Relaxed crystal structures

Rb2MoI2Cl4 (I4/mmm), relaxed in r2SCAN+U+rVV10:
{"group": "I4/mmm", "cell": {"a": 7.384, "c": 10.693}, "sites": [["Rb", "4d", 0, 0.5, 0.25], ["Mo", "2a", 0, 0, 0], ["I", "4e", 0, 0, 0.2621], ["Cl", "8h", 0.2282, 0.2282, 0]]}

Rb3Mo2Cl9 (R3m), relaxed in r2SCAN+U+rVV10:
{"group": "R3m", "cell": {"a": 7.034, "c": 26.614}, "sites": [["Rb", "3a", 0, 0, 0.996], ["Rb", "3a", 0, 0, 0.7835], ["Rb", "3a", 0, 0, 0.2374], ["Mo", "3a", 0, 0, 0.3924], ["Mo", "3a", 0, 0, 0.5111], ["Cl", "9b", 0.1641, 0.8359, 0.3425], ["Cl", "9b", 0.8362, 0.1638, 0.4516], ["Cl", "9b", 0.1677, 0.8323, 0.5584]]}

MoCl3 (P63/mcm), relaxed in r2SCANh:
{"group": "P6_3/mcm", "cell": {"a": 6.437, "c": 6.025}, "sites": [["Mo", "2b", 0, 0, 0], ["Cl", "6g", 0.2998, 0, 0.25]]}

Rb2MoCl4 (P4/mmm), relaxed in r2SCAN+U+rVV10:
{"group": "P4/mmm", "cell": {"a": 7.489, "c": 4.052}, "sites": [["Rb", "2e", 0, 0.5, 0.5], ["Mo", "1a", 0, 0, 0], ["Cl", "4j", 0.2339, 0.2339, 0]]}

MoCl2 (P-1), relaxed in r2SCAN+U+rVV10:
{"group": "P-1", "cell": {"a": 3.583, "b": 3.92, "c": 5.834, "alpha": 91.62, "beta": 96.89, "gamma": 108.79}, "sites": [["Mo", "1a", 0, 0, 0], ["Cl", "2i", 0.351, 0.7235, 0.7406]]}

RbMoCl3 (C2/c), relaxed in r2SCAN+U+rVV10:
{"group": "C2/c", "cell": {"a": 7.121, "b": 11.89, "c": 6.813, "beta": 94.48}, "sites": [["Rb", "4e", 0, 0.3356, 0.75], ["Mo", "4a", 0, 0, 0], ["Cl", "4e", 0, 0.1578, 0.25], ["Cl", "8f", 0.2648, 0.9102, 0.3396]]}
